Relaxed structures from a DFT study of a Si dangling bond (backed by three O) near the interface of SiO2 on the polar faces of 4H-SiC

They can include metastable forms and reference structures, such as a clean host or a free molecule. Learned potentials proposed many of the starting structures, and made any amorphous part.

A reaction's end (C91FH9O64Si120), relaxed in HSE06:
285
Lattice="11.0972 0 0 -0.4268 11.089 0 -0.8096 0.6209 25.9901" pbc="T T T"
C 4.056 4.63 0.512
C 3.166 7.622 0.632
C 7.961 1.044 0.736
C 4.93 1.629 0.655
C 0.971 5.3 0.733
C 6.152 6.86 0.71
C 8.269 9.028 0.706
C 10.847 0.11 0.774
C 1.884 2.378 0.768
C 10.011 3.048 0.795
C 7.029 3.887 0.781
C 9.183 6.066 0.811
C 0.18 8.287 0.811
C 5.302 9.815 0.787
C 2.314 10.558 0.768
Si 3.625 2.894 1.239
Si 2.751 5.849 1.179
Si 5.733 5.125 1.297
Si 4.873 8.084 1.337
Si 1.892 8.816 1.349
Si 7.031 10.325 1.275
Si 1.456 0.659 1.387
Si 6.594 2.173 1.354
Si 0.604 3.576 1.39
Si 8.734 4.316 1.393
Si -0.228 6.582 1.444
Si 7.851 7.319 1.352
Si 9.978 9.497 1.381
Si 4.031 11.04 1.367
Si 9.63 1.363 1.502
C 2.75 5.84 3.128
C 6.592 2.148 3.239
C 3.618 2.895 3.165
C 5.725 5.108 3.197
C 7.874 7.316 3.234
C 4.875 8.07 3.219
C 1.903 8.802 3.235
C 7.032 10.31 3.192
C 4.032 11.033 3.244
C 1.466 0.665 3.265
C 9.6 1.385 3.336
C 0.617 3.606 3.266
C 8.733 4.354 3.264
C -0.223 6.569 3.294
C 9.997 9.518 3.261
Si 5.307 3.384 3.842
Si 2.34 4.123 3.821
Si 4.447 6.338 3.823
Si 6.59 8.569 3.833
Si 6.169 0.426 3.86
Si 3.183 1.176 3.857
Si 0.208 1.893 3.921
Si 8.296 2.63 3.889
Si 10.443 4.84 3.892
Si 7.435 5.591 3.852
Si 1.496 7.069 3.852
Si 9.579 7.801 3.888
Si 3.604 9.304 3.865
Si 0.616 10.023 3.88
Si 8.723 10.747 3.898
C 5.311 3.378 5.741
C 2.343 4.122 5.731
C 7.44 5.593 5.743
C 4.452 6.34 5.725
C 1.493 7.07 5.745
C 6.588 8.563 5.731
C 6.168 0.414 5.751
C 3.183 1.17 5.757
C 0.2 1.894 5.793
C 8.295 2.629 5.768
C 10.441 4.846 5.768
C 9.583 7.804 5.768
C 3.606 9.301 5.757
C 0.62 10.026 5.772
C 8.722 10.751 5.777
Si 1.481 0.665 6.399
Si 9.577 1.392 6.38
Si 6.584 2.135 6.372
Si 3.612 2.89 6.382
Si 0.64 3.626 6.376
Si 8.726 4.358 6.368
Si 5.728 5.108 6.355
Si 2.762 5.841 6.378
Si -0.217 6.575 6.366
Si 7.863 7.325 6.356
Si 4.883 8.064 6.365
Si 1.906 8.795 6.385
Si 10.009 9.528 6.394
Si 7.013 10.275 6.391
Si 4.036 11.024 6.386
C 8.73 4.356 8.244
C 5.725 5.11 8.237
C -0.212 6.58 8.24
C 7.861 7.331 8.231
C 1.479 0.669 8.287
C 9.576 1.389 8.251
C 6.58 2.124 8.254
C 3.613 2.884 8.28
C 0.645 3.627 8.253
C 2.759 5.84 8.274
C 4.886 8.062 8.259
C 1.907 8.795 8.274
C 10.01 9.534 8.277
C 7.013 10.278 8.281
C 4.034 11.02 8.281
Si 10.04 3.104 8.841
Si 6.991 3.856 8.828
Si 9.162 6.114 8.817
Si 7.873 0.916 8.908
Si 4.882 1.651 8.933
Si 1.91 2.4 8.918
Si 4.033 4.606 8.911
Si 1.053 5.345 8.904
Si 6.163 6.83 8.881
Si 3.188 7.564 8.909
Si 0.197 8.299 8.893
Si 8.296 9.044 8.895
Si 5.308 9.782 8.914
Si 2.331 10.521 8.908
Si -0.665 11.265 8.901
C 10.053 3.091 10.701
C 6.982 3.846 10.677
C 9.162 6.119 10.664
C 7.878 0.921 10.817
C 1.908 2.408 10.823
C 4.038 4.607 10.816
C 1.052 5.34 10.812
C 6.165 6.829 10.776
C 3.192 7.565 10.813
C 0.193 8.293 10.781
C 8.294 9.043 10.788
C 5.308 9.782 10.817
C 2.327 10.523 10.795
C -0.669 11.273 10.79
C 4.879 1.649 10.86
Si 8.732 4.352 11.081
Si 1.471 0.674 11.398
Si 9.587 1.424 11.444
Si 6.605 2.162 11.441
Si 0.603 3.619 11.449
Si 5.771 5.091 11.378
Si 2.764 5.841 11.446
Si -0.258 6.559 11.387
Si 7.882 7.297 11.377
Si 1.896 8.797 11.407
Si 10.013 9.54 11.384
Si 7.019 10.278 11.429
Si 3.601 2.9 11.494
Si 4.9 8.058 11.454
Si 4.021 10.997 11.47
C 8.74 4.335 12.804
C 1.475 0.675 13.254
C 5.818 5.079 13.257
C -0.285 6.528 13.287
C 7.9 7.266 13.272
C 1.876 8.793 13.278
C 10.015 9.555 13.253
C 7.019 10.277 13.317
C 9.582 1.45 13.419
C 6.621 2.175 13.371
C 0.563 3.623 13.401
C 2.784 5.857 13.351
C 4.919 8.052 13.395
C 4.019 10.978 13.392
C 3.582 2.921 13.457
Si 10.193 4.789 13.833
Si 7.639 5.433 13.779
Si 9.596 7.81 13.833
Si 8.356 2.879 13.862
Si 5.352 3.413 13.949
Si 4.556 6.295 13.911
Si 1.42 7.07 13.884
Si 6.663 8.524 13.947
Si 0.617 10.043 13.87
Si 8.729 10.772 13.916
Si 6.169 0.427 13.952
Si 3.16 1.145 13.951
Si 0.224 1.87 13.982
Si 2.243 4.196 14.037
Si 3.553 9.212 14.017
C 8.72 4.404 15.12
H 1.259 7.144 15.332
O 4.802 6.158 15.54
O 9.539 7.939 15.464
O 0.666 10.208 15.514
O 8.736 10.509 15.547
O 6.067 0.439 15.57
O 2.95 1.021 15.58
O 0.425 1.651 15.642
O 5.532 3.629 15.579
O 6.991 8.56 15.579
O 3.311 8.936 15.63
O 1.98 4.488 15.651
Si 8.488 8.999 16.108
Si 1.526 0.536 16.204
H 8.703 4.443 16.204
Si 5.183 4.907 16.505
Si 6.213 0.768 17.128
H 10.39 1.744 17.066
Si 2.401 5.13 17.088
O 2.462 6.744 17.077
Si 3.079 8.244 17.091
O 7.439 1.796 17.311
O 3.876 4.542 17.374
O 4.871 1.471 17.713
O 6.255 5.279 17.658
O 4.55 8.226 17.744
O 8.743 8.94 17.678
O 1.22 11.481 17.804
O 10.007 1.528 17.925
O 6.077 10.44 17.87
O 2.083 9.086 18.05
O 1.509 4.591 18.325
Si 8.606 2.149 18.369
O 8.724 3.775 18.483
Si 5.575 9.096 18.613
O 8.912 6.473 18.7
Si 8.38 7.991 18.924
Si 1.474 10.307 18.92
O 6.769 8.09 19.045
Si 4.526 2.207 19.118
Si 5.86 5.017 19.236
O 2.967 2.59 19.263
O 5.447 3.482 19.386
Si 8.706 5.057 19.462
Si 1.87 3.703 19.647
O 0.064 10.003 19.635
O 8.17 1.467 19.767
O 4.727 5.983 19.838
O 4.844 9.534 19.975
O 7.219 5.175 20.13
O 2.502 10.649 20.145
O 4.956 1.145 20.244
O 0.505 3.002 20.169
H 5.015 6.798 20.249
O 9.05 8.579 20.252
O 9.769 4.841 20.643
Si 4.05 10.758 20.654
Si 10.093 9.681 20.802
O 2.407 4.615 20.891
Si 8.665 1.152 21.269
Si -0.522 3.583 21.29
O 9.245 10.968 21.283
O 9.534 2.445 21.728
H 6.896 4.406 21.679
O 1.051 6.68 21.761
O -0.233 9.005 22.055
O 7.347 0.892 22.186
Si 1.644 5.226 22.181
O 4.513 10.678 22.201
F 6.598 3.893 22.398
O 0.393 4.205 22.489
Si 0.202 7.63 22.757
Si 5.618 11.522 23.057
O 9.977 6.796 23.222
O 2.52 5.483 23.516
O 5.207 1.541 23.847
O 1.156 7.923 24.036
O 8.863 4.465 24.129
O 4.11 3.693 24.246
O 9.75 2.026 24.331
O 5.059 5.999 24.323
O 3.938 8.198 24.281
O 6.674 8.238 24.299
O 2.377 10.121 24.348
O 6.16 10.639 24.285
O -0.007 11.244 24.349
O 2.615 1.585 24.383
O 8.707 10.373 24.352
Si 9.604 5.881 24.494
Si 3.673 5.166 24.614
Si 4.074 2.197 24.759
Si 5.311 7.514 24.836
Si 2.441 8.567 24.773
Si 7.31 9.67 24.842
Si 1.492 11.323 24.917
Si 9.626 11.627 24.902
Si 8.791 3.122 25.058
O -0.084 5.681 25.31
O 7.443 2.14 25.351
O 8.563 6.766 25.371
H 0.993 3.007 25.664
H 6.249 4.494 25.677
H -0.649 8.861 25.707
H 4.463 10.448 25.685

A reaction's end (C91FH7O63Si120), relaxed in HSE06:
282
Lattice="11.0972 0 0 -0.4268 11.089 0 -0.8096 0.6209 25.9901" pbc="T T T"
C 4.058 4.633 0.514
C 3.165 7.625 0.638
C 7.962 1.047 0.744
C 4.934 1.633 0.659
C 0.967 5.3 0.734
C 6.153 6.863 0.713
C 8.271 9.032 0.712
C 10.849 0.114 0.78
C 1.885 2.381 0.773
C 10.013 3.052 0.804
C 7.031 3.891 0.79
C 9.182 6.068 0.816
C 0.18 8.29 0.816
C 5.304 9.817 0.792
C 2.316 10.561 0.772
Si 3.627 2.897 1.244
Si 2.75 5.851 1.181
Si 5.734 5.129 1.303
Si 4.873 8.086 1.341
Si 7.032 10.327 1.282
Si 1.458 0.662 1.393
Si 6.595 2.176 1.363
Si 0.606 3.579 1.397
Si 8.735 4.32 1.402
Si -0.228 6.585 1.447
Si 7.851 7.322 1.358
Si 1.893 8.819 1.354
Si 9.979 9.5 1.388
Si 4.033 11.043 1.372
Si 9.632 1.365 1.511
C 2.749 5.843 3.131
C 6.593 2.151 3.246
C 3.62 2.898 3.17
C 5.726 5.112 3.202
C 7.874 7.319 3.24
C 4.876 8.072 3.224
C 1.904 8.805 3.24
C 7.033 10.313 3.199
C 4.034 11.036 3.249
C 1.467 0.668 3.27
C 9.601 1.388 3.343
C 0.618 3.609 3.273
C 8.734 4.357 3.272
C -0.223 6.572 3.298
C 9.998 9.521 3.267
Si 5.308 3.387 3.849
Si 2.341 4.125 3.827
Si 4.446 6.341 3.828
Si 6.59 8.572 3.84
Si 6.17 0.429 3.867
Si 3.184 1.179 3.863
Si 0.21 1.895 3.928
Si 8.297 2.633 3.897
Si 10.444 4.844 3.898
Si 7.436 5.595 3.859
Si 1.496 7.072 3.856
Si 9.58 7.804 3.893
Si 3.605 9.307 3.871
Si 0.617 10.026 3.886
Si 8.724 10.75 3.905
C 5.312 3.381 5.747
C 2.343 4.125 5.736
C 7.44 5.596 5.749
C 4.452 6.343 5.73
C 1.493 7.073 5.75
C 6.589 8.566 5.737
C 6.169 0.417 5.757
C 3.184 1.173 5.763
C 0.2 1.897 5.8
C 8.296 2.632 5.775
C 10.442 4.849 5.774
C 9.583 7.807 5.774
C 3.606 9.304 5.763
C 0.62 10.029 5.778
C 8.723 10.754 5.783
Si 1.481 0.668 6.406
Si 9.578 1.395 6.388
Si 6.584 2.137 6.38
Si 3.612 2.893 6.389
Si 0.64 3.629 6.383
Si 8.726 4.361 6.375
Si 5.728 5.112 6.362
Si 2.762 5.844 6.384
Si -0.216 6.578 6.372
Si 7.863 7.328 6.363
Si 4.884 8.067 6.372
Si 1.907 8.798 6.391
Si 10.009 9.531 6.401
Si 7.014 10.277 6.398
Si 4.036 11.026 6.393
C 5.725 5.113 8.243
C -0.212 6.583 8.246
C 7.861 7.334 8.237
C 1.479 0.671 8.293
C 9.576 1.392 8.258
C 6.58 2.127 8.26
C 3.613 2.887 8.286
C 0.645 3.629 8.259
C 8.73 4.359 8.25
C 2.759 5.843 8.28
C 4.886 8.065 8.265
C 1.907 8.798 8.28
C 10.011 9.536 8.283
C 7.013 10.281 8.287
C 4.034 11.022 8.287
Si 10.04 3.107 8.848
Si 6.991 3.859 8.835
Si 9.162 6.117 8.824
Si 7.874 0.919 8.916
Si 4.882 1.653 8.941
Si 1.91 2.402 8.925
Si 4.033 4.609 8.917
Si 1.053 5.347 8.911
Si 6.163 6.833 8.888
Si 3.189 7.567 8.916
Si 0.198 8.302 8.9
Si 8.296 9.047 8.903
Si 5.308 9.785 8.922
Si 2.332 10.524 8.916
Si -0.664 11.268 8.908
C 10.052 3.094 10.707
C 6.982 3.849 10.683
C 9.162 6.122 10.67
C 7.878 0.924 10.824
C 1.908 2.411 10.828
C 4.038 4.61 10.822
C 1.052 5.343 10.818
C 6.165 6.832 10.783
C 3.193 7.568 10.82
C 0.193 8.296 10.788
C 8.294 9.047 10.795
C 5.308 9.785 10.825
C 2.327 10.525 10.802
C -0.669 11.276 10.797
C 4.879 1.652 10.867
Si 8.732 4.355 11.088
Si 1.472 0.677 11.406
Si 6.605 2.165 11.448
Si 5.771 5.094 11.386
Si -0.258 6.562 11.394
Si 7.882 7.3 11.385
Si 1.896 8.8 11.415
Si 10.013 9.543 11.392
Si 7.019 10.281 11.438
Si 9.587 1.427 11.452
Si 3.6 2.903 11.5
Si 0.603 3.622 11.455
Si 2.764 5.844 11.452
Si 4.901 8.061 11.463
Si 4.021 10.999 11.48
C 8.739 4.338 12.811
C 1.475 0.678 13.261
C 5.817 5.082 13.264
C -0.285 6.531 13.293
C 7.9 7.269 13.279
C 1.876 8.796 13.287
C 10.015 9.558 13.259
C 7.019 10.281 13.326
C 9.582 1.453 13.426
C 6.621 2.178 13.378
C 0.562 3.626 13.405
C 2.783 5.859 13.355
C 4.919 8.055 13.404
C 4.019 10.98 13.402
C 3.581 2.923 13.462
Si 10.193 4.792 13.84
Si 7.638 5.436 13.787
Si 9.596 7.814 13.839
Si 8.356 2.882 13.869
Si 4.554 6.298 13.917
Si 1.42 7.072 13.891
Si 0.617 10.046 13.878
Si 8.729 10.775 13.924
Si 6.169 0.431 13.964
Si 3.16 1.147 13.96
Si 0.224 1.873 13.989
Si 5.35 3.415 13.956
Si 2.242 4.198 14.04
Si 6.665 8.526 13.957
Si 3.553 9.214 14.03
C 8.72 4.407 15.127
H 1.26 7.144 15.339
O 4.792 6.158 15.546
O 9.542 7.943 15.469
O 0.667 10.213 15.522
O 6.064 0.451 15.581
O 2.95 1.026 15.589
O 0.426 1.656 15.649
O 5.523 3.629 15.585
O 6.997 8.562 15.587
O 3.313 8.936 15.643
O 8.738 10.513 15.554
O 1.973 4.491 15.653
Si 8.493 9.003 16.119
Si 1.526 0.541 16.213
H 8.704 4.447 16.212
Si 5.17 4.907 16.51
Si 6.218 0.758 17.145
H 10.396 1.77 17.078
Si 2.391 5.133 17.091
O 2.45 6.746 17.084
Si 3.072 8.246 17.107
O 7.447 1.786 17.325
O 3.864 4.544 17.382
O 4.885 1.477 17.74
O 6.243 5.278 17.659
O 8.764 8.948 17.685
O 4.534 8.213 17.774
O 1.22 11.488 17.813
O 10.017 1.557 17.94
O 6.067 10.421 17.867
O 2.069 9.09 18.056
O 1.5 4.592 18.328
Si 8.607 2.162 18.382
O 8.707 3.785 18.509
Si 5.574 9.077 18.635
O 8.944 6.484 18.709
Si 8.39 7.995 18.928
Si 1.474 10.314 18.931
O 6.782 8.082 19.025
Si 4.532 2.216 19.14
Si 5.897 5.012 19.24
O 2.973 2.602 19.271
O 5.451 3.492 19.429
Si 8.699 5.078 19.484
Si 1.872 3.712 19.652
O 0.067 10.021 19.656
O 8.177 1.466 19.778
F 4.783 5.984 19.764
O 4.866 9.561 19.987
O 7.218 5.228 20.126
O 2.51 10.654 20.15
O 0.514 3.009 20.185
O 4.949 1.165 20.281
O 9.046 8.597 20.259
O 9.778 4.854 20.652
Si 4.055 10.764 20.666
Si 10.09 9.69 20.815
O 2.421 4.639 20.885
Si 8.672 1.164 21.279
Si -0.52 3.598 21.296
O 9.246 10.978 21.31
O 9.534 2.461 21.739
O 1.052 6.691 21.768
O -0.24 9.01 22.07
O 7.345 0.935 22.2
Si 1.651 5.239 22.181
O 4.515 10.684 22.218
O 0.406 4.214 22.493
Si 0.196 7.632 22.766
Si 5.622 11.528 23.063
O 9.972 6.792 23.226
O 2.529 5.489 23.518
O 5.223 1.569 23.842
O 1.147 7.921 24.049
O 8.831 4.463 24.13
O 4.123 3.701 24.245
O 9.755 2.034 24.34
O 5.071 5.997 24.327
O 3.932 8.189 24.288
O 6.673 8.249 24.305
O 6.166 10.654 24.294
O 2.628 1.585 24.385
O 2.377 10.119 24.352
O 8.71 10.38 24.36
O -0.002 11.254 24.354
Si 9.591 5.878 24.494
Si 3.678 5.174 24.618
Si 4.082 2.204 24.763
Si 5.314 7.517 24.837
Si 2.437 8.565 24.779
Si 7.312 9.677 24.848
Si 1.498 11.326 24.921
Si 9.631 11.632 24.909
Si 8.796 3.123 25.071
O -0.099 5.669 25.313
O 7.445 2.146 25.359
O 8.553 6.764 25.375
H 0.994 3.01 25.669
H 6.251 4.499 25.686
H -0.648 8.866 25.712
H 4.465 10.45 25.69
